Relaxed structures from a DFT study of N on O's site next to interstitial Li in ZnO (P63mc)

They can include metastable forms, forms that only their symmetry keeps from distorting, and reference structures, such as a clean host or a free molecule. Many lattices were held, and may come from another functional. Learned potentials proposed many of the starting structures, and made any amorphous part.

A supercell with the defect (1 Li, 1 N, 69 O and 70 Zn atoms), relaxed in r2SCAN:
141
Lattice="0 11.2078 -5.2115 8.0885 -8.4059 -5.2115 -8.0885 -8.4059 -5.2115" pbc="T T T"
O 0.003 -9.356 -13.655
O -0.028 -3.732 -13.603
Zn 0.006 -7.475 -13.043
Zn -1.638 -4.692 -13.017
Zn 1.616 -4.677 -13.046
Zn -3.228 -1.863 -13.047
Zn -0.006 -1.866 -13.009
Zn 3.242 -1.871 -13.014
O 0.063 -13.084 -11.094
O 1.616 -10.227 -11.053
O -3.237 -7.484 -11.051
O -0.007 -7.463 -11.059
O 3.242 -7.465 -11.059
O 1.618 -4.673 -11.061
O -3.233 -1.858 -11.068
O -4.859 0.917 -11.052
O -1.61 0.93 -11.063
O 4.846 0.93 -11.06
O -1.611 -10.286 -11.049
O -1.619 -4.681 -11.045
O 0 -1.865 -11.037
O 3.235 -1.866 -11.04
O 1.618 0.941 -11.031
Zn -3.222 -3.721 -10.457
Zn -6.473 1.967 -10.463
Zn -0.029 -15.077 -10.356
Zn -1.577 -12.168 -10.449
Zn -0.016 -9.317 -10.42
Zn -1.627 -6.545 -10.42
Zn 1.619 -6.538 -10.437
Zn 0.003 -3.743 -10.441
Zn 3.231 -3.741 -10.439
Zn -4.857 -0.936 -10.422
Zn -1.621 -0.93 -10.424
Zn 1.619 -0.931 -10.419
Zn 4.853 -0.931 -10.423
Zn -3.24 1.846 -10.436
Zn 6.477 1.848 -10.436
Zn -0.007 1.875 -10.423
Zn 3.242 1.875 -10.422
Zn 1.614 -12.026 -10.336
O -1.605 -12.143 -8.47
O -4.866 -6.521 -8.457
O 1.619 -6.544 -8.456
O -3.168 -3.695 -8.475
O 0.01 -3.744 -8.46
O 3.225 -3.741 -8.458
O 6.405 -3.699 -8.473
O -1.61 -0.924 -8.451
O -3.234 1.857 -8.453
O 6.469 1.858 -8.454
O 1.618 -12.124 -8.399
O -3.241 -9.337 -8.446
O -0.002 -9.336 -8.445
O 3.235 -9.337 -8.445
O -1.627 -6.541 -8.444
O 4.863 -6.544 -8.445
O -6.467 -3.779 -8.413
O -4.855 -0.949 -8.443
O 1.618 -0.934 -8.443
O 4.847 -0.922 -8.45
O -6.472 1.857 -8.448
O -0.001 1.875 -8.446
O 3.234 1.875 -8.443
O -4.825 4.67 -8.392
O -1.61 4.67 -8.437
O 1.615 4.671 -8.442
O 4.845 4.667 -8.436
Zn -4.739 -4.631 -7.909
Zn -4.85 -10.29 -7.811
Zn -1.622 -10.278 -7.828
Zn 4.855 -10.274 -7.824
Zn 1.616 -10.242 -7.788
Zn -3.255 -7.465 -7.808
Zn -0.003 -7.465 -7.823
Zn 3.239 -7.467 -7.817
Zn -1.589 -4.679 -7.816
Zn 1.617 -4.679 -7.821
Zn 4.822 -4.683 -7.817
Zn -6.47 -1.887 -7.819
Zn -0.001 -1.88 -7.841
Zn 3.239 -1.875 -7.836
Zn -3.222 -1.84 -7.809
Zn 6.458 -1.842 -7.811
Zn -4.863 0.932 -7.83
Zn -1.614 0.938 -7.819
Zn 1.615 0.937 -7.831
Zn 4.848 0.941 -7.815
Zn -3.211 3.715 -7.806
Zn 0.004 3.737 -7.809
Zn 3.225 3.739 -7.81
Zn -1.632 6.546 -7.836
Zn 1.617 6.538 -7.811
Li -6.47 -5.584 -6.521
N -6.47 -7.404 -5.873
O -4.917 -4.677 -5.881
O -0.012 -1.881 -5.866
O 3.249 -1.881 -5.863
O 1.618 0.929 -5.854
O -1.621 6.548 -5.855
O -3.178 -7.487 -5.835
O 0.012 -7.47 -5.845
O 3.222 -7.469 -5.842
O 6.414 -7.486 -5.838
O -1.634 -4.669 -5.842
O 1.618 -4.668 -5.844
O 4.868 -4.67 -5.842
O -3.242 -1.878 -5.836
O -1.615 0.924 -5.842
O -3.236 3.726 -5.834
O -0.005 3.736 -5.827
O 3.24 3.736 -5.827
O 1.619 6.519 -5.832
O 0.006 9.322 -5.843
Zn 1.618 -0.953 -5.272
Zn -1.593 -6.533 -5.202
Zn 1.616 -6.531 -5.208
Zn 4.83 -6.534 -5.203
Zn -3.277 -3.76 -5.237
Zn -0.005 -3.738 -5.218
Zn 3.242 -3.739 -5.216
Zn -4.841 -0.913 -5.208
Zn -1.615 -0.946 -5.212
Zn 4.853 -0.948 -5.211
Zn -3.229 1.862 -5.21
Zn 0.004 1.857 -5.218
Zn 3.233 1.857 -5.22
Zn -1.633 4.684 -5.244
Zn 1.617 4.659 -5.2
Zn 0.005 7.469 -5.212
Zn -4.821 -6.673 -5.144
O -3.25 -3.734 -3.259
O 1.62 -1.011 -3.309
O -0.003 -3.75 -3.244
O 3.237 -3.749 -3.242
O -1.612 -0.934 -3.235
O 0.018 1.883 -3.244
Zn -0.106 3.775 -2.7
Zn -0.001 -1.885 -2.605
Zn 1.622 0.797 -2.606
Zn -1.595 0.939 -2.603
